Relaxed structures: Pm-3m ThRh3(100) on P-3m1 Ag2F(10-10)

2 cells of ThRh3(100) on 2 of Ag2F(10-10), with [01-1] along [0001]; the film is strained by +2.6% and −1.3% in the plane and −0.5% along its normal. The learned potential PET-MAD placed the film on the substrate, for up to three pairs of terminations. DFT then relaxed up to 6 Å on each side of the interface, with the rest of the substrate held and the rest of the film rigid, and the same atoms of each slab alone.

The interface (20 Ag, 10 F, 18 Rh and 6 Th atoms), relaxed in r2SCAN+rVV10:
54
Lattice="0 5.714 0 -5.9396 0 0 0 0 38.4" pbc="T T F"
F -2.97 5.045 7.306
F 0 5.045 7.306
Ag -4.457 1.105 7.475
Ag -1.488 1.105 7.475
Ag -4.462 3.644 8.485
Ag -1.492 3.644 8.485
Ag -2.973 1.667 9.775
Ag -0.003 1.667 9.775
F -4.451 5.503 10.245
F -1.481 5.503 10.245
Ag -2.972 3.97 11.327
Ag -0.002 3.97 11.327
Ag -4.455 1.753 12.213
Ag -1.485 1.753 12.213
F -2.97 0 13.07
F 0 0 13.07
Ag -4.453 3.976 13.917
Ag -1.488 3.976 13.917
Ag -2.97 1.795 14.77
Ag 0 1.78 14.76
F -4.458 0.056 15.761
F -1.483 0.056 15.761
Ag -2.971 4.015 16.509
Ag -0.001 3.988 16.459
Ag -4.451 1.817 17.321
Ag -1.49 1.817 17.32
F -0.002 0.477 18.772
Ag -4.458 4.001 18.917
Ag -1.486 4.001 18.917
F -2.971 1.042 19.309
Th -0.003 0.061 21.056
Th -2.973 2.561 21.134
Rh -2.973 5.404 21.124
Rh -0.003 2.874 21.192
Rh -4.46 1.299 23.134
Rh -1.486 1.299 23.134
Rh -4.441 4.178 23.132
Rh -1.505 4.178 23.132
Th -2.973 2.746 25.157
Rh -0.003 2.738 25.179
Rh -2.973 5.598 25.191
Th -0.003 5.586 25.16
Rh -4.455 1.308 27.19
Rh -1.492 1.306 27.19
Rh -4.462 4.163 27.19
Rh -1.485 4.165 27.19
Rh -0.005 2.74 29.183
Rh -2.975 5.598 29.183
Th -2.972 2.745 29.256
Th -0.002 5.602 29.256
Rh -4.446 1.304 31.095
Rh -1.501 1.303 31.096
Rh -4.471 4.16 31.096
Rh -1.476 4.162 31.095

The strained slab of Pm-3m ThRh3(100) alone (18 Rh and 6 Th atoms), relaxed in r2SCAN+rVV10:
24
Lattice="0 5.714 0 -5.9396 0 0 0 0 23.04" pbc="T T F"
Th -2.975 2.707 6.531
Th -0.005 5.564 6.531
Rh -0.005 2.704 6.696
Rh -2.975 5.561 6.696
Rh -4.459 1.277 8.528
Rh -1.49 1.278 8.529
Rh -4.46 4.135 8.529
Rh -1.489 4.134 8.528
Th -2.975 2.707 10.575
Rh -0.005 2.705 10.605
Rh -2.975 5.562 10.605
Th -0.005 5.564 10.575
Rh -4.457 1.278 12.604
Rh -1.494 1.277 12.604
Rh -4.464 4.134 12.604
Rh -1.487 4.136 12.604
Rh -0.008 2.711 14.598
Rh -2.978 5.568 14.598
Th -2.974 2.716 14.67
Th -0.004 5.573 14.67
Rh -4.449 1.275 16.509
Rh -1.503 1.273 16.511
Rh -4.473 4.13 16.511
Rh -1.479 4.132 16.509

The interface (20 Ag, 10 F, 18 Rh and 6 Th atoms), relaxed in r2SCAN+rVV10:
54
Lattice="0 5.714 0 -5.9396 0 0 0 0 38.4" pbc="T T F"
F -2.97 5.045 7.495
F 0 5.045 7.495
Ag -4.457 1.105 7.664
Ag -1.488 1.105 7.664
Ag -4.462 3.644 8.674
Ag -1.492 3.644 8.674
Ag -2.973 1.667 9.964
Ag -0.003 1.667 9.964
F -4.451 5.503 10.434
F -1.481 5.503 10.434
Ag -2.972 3.97 11.516
Ag -0.002 3.97 11.516
Ag -4.455 1.753 12.402
Ag -1.485 1.753 12.402
F -2.97 0 13.259
F 0 0 13.259
Ag -4.455 3.978 14.101
Ag -1.485 3.975 14.101
Ag -2.968 1.792 14.982
Ag -0.001 1.791 14.981
F -4.455 0.079 15.886
F -1.484 0.077 15.897
Ag -2.964 4.044 16.642
Ag -0.005 4.044 16.642
Ag -4.453 1.892 17.55
Ag -1.484 1.862 17.568
F -5.898 0.458 18.691
F -3.008 0.452 18.684
Ag -4.456 4.119 19.059
Ag -1.485 4.066 19.085
Rh -5.919 2.641 20.88
Rh -2.992 2.641 20.878
Rh -2.873 5.645 20.86
Rh -0.099 5.644 20.861
Th -4.455 4.189 22.727
Th -1.486 1.356 22.829
Rh -1.486 4.226 22.808
Rh -4.455 1.33 22.899
Rh -2.968 2.772 24.834
Rh -0.003 2.772 24.833
Rh -2.972 5.604 24.833
Rh -0.001 5.605 24.832
Rh -4.455 1.32 26.849
Rh -1.485 4.177 26.849
Th -1.486 1.321 26.862
Th -4.456 4.178 26.862
Rh -5.936 2.747 28.911
Rh -2.975 2.744 28.908
Rh -2.966 5.604 28.911
Rh -0.005 5.601 28.908
Rh -4.452 1.315 30.755
Rh -1.482 4.172 30.755
Th -1.483 1.32 30.934
Th -4.453 4.177 30.934

The strained slab of Pm-3m ThRh3(100) alone (18 Rh and 6 Th atoms), relaxed in r2SCAN+rVV10:
24
Lattice="0 5.714 0 -5.9396 0 0 0 0 23.04" pbc="T T F"
Rh -2.955 2.736 6.486
Rh -0.015 2.734 6.486
Rh -5.925 5.593 6.486
Rh -2.985 5.591 6.486
Th -1.487 1.295 8.35
Th -4.456 4.152 8.35
Rh -4.455 1.302 8.465
Rh -1.485 4.159 8.465
Rh -2.969 2.735 10.422
Rh -0.001 2.734 10.422
Rh -2.97 5.591 10.422
Rh 0 5.591 10.422
Rh -4.454 1.307 12.431
Th -1.485 1.307 12.444
Th -4.455 4.164 12.444
Rh -1.484 4.164 12.431
Rh -5.935 2.734 14.493
Rh -2.973 2.731 14.491
Rh -2.965 5.591 14.493
Rh -0.004 5.588 14.491
Rh -4.45 1.301 16.338
Rh -1.48 4.158 16.338
Th -1.482 1.307 16.516
Th -4.452 4.164 16.516
